Relaxed structures: Im-3m Nb(110) on Ibam SiSe2(010)

9 cells of Nb(110) on 2 of SiSe2(010), with [1-1-1] along [101]; the film is strained by +4.2% and −2.3% in the plane and −1.0% along its normal. The learned potential PET-MAD placed the film on the substrate, for up to three pairs of terminations. DFT then relaxed up to 6 Å on each side of the interface, with the rest of the substrate held and the rest of the film rigid, and the same atoms of each slab alone.

The strained slab of Im-3m Nb(110) alone (Nb45), relaxed in r2SCAN+rVV10:
45
Lattice="5.8508 6.0077 0 -5.8508 6.0077 0 0 0 22.4" pbc="T T F"
Nb 0.088 0.406 6.632
Nb 2.035 2.407 6.632
Nb -0.56 3.743 6.631
Nb 3.988 4.41 6.632
Nb -3.161 5.077 6.632
Nb 1.389 5.744 6.631
Nb -1.208 7.081 6.633
Nb 3.341 7.748 6.63
Nb 0.74 9.082 6.633
Nb -0.237 2.077 8.873
Nb -2.837 3.412 8.872
Nb 1.713 4.08 8.873
Nb -0.886 5.415 8.873
Nb 3.664 6.082 8.872
Nb -3.487 6.75 8.871
Nb 1.064 7.417 8.872
Nb -1.537 8.752 8.871
Nb 0.413 10.755 8.872
Nb 0.089 0.411 11.203
Nb 2.039 2.413 11.203
Nb -0.562 3.748 11.203
Nb 3.989 4.416 11.203
Nb -3.162 5.084 11.203
Nb 1.389 5.751 11.203
Nb -1.212 7.086 11.203
Nb 3.339 7.754 11.203
Nb 0.739 9.089 11.203
Nb -0.234 2.078 13.533
Nb -2.834 3.413 13.533
Nb 1.716 4.08 13.533
Nb -0.884 5.415 13.533
Nb 3.666 6.083 13.533
Nb -3.485 6.751 13.533
Nb 1.066 7.418 13.533
Nb -1.534 8.753 13.533
Nb 0.416 10.756 13.533
Nb 0.09 0.405 15.736
Nb 2.041 2.408 15.736
Nb -0.56 3.743 15.736
Nb 3.991 4.411 15.736
Nb -3.16 5.078 15.736
Nb 1.391 5.746 15.736
Nb -1.21 7.081 15.736
Nb 3.341 7.748 15.736
Nb 0.741 9.083 15.736
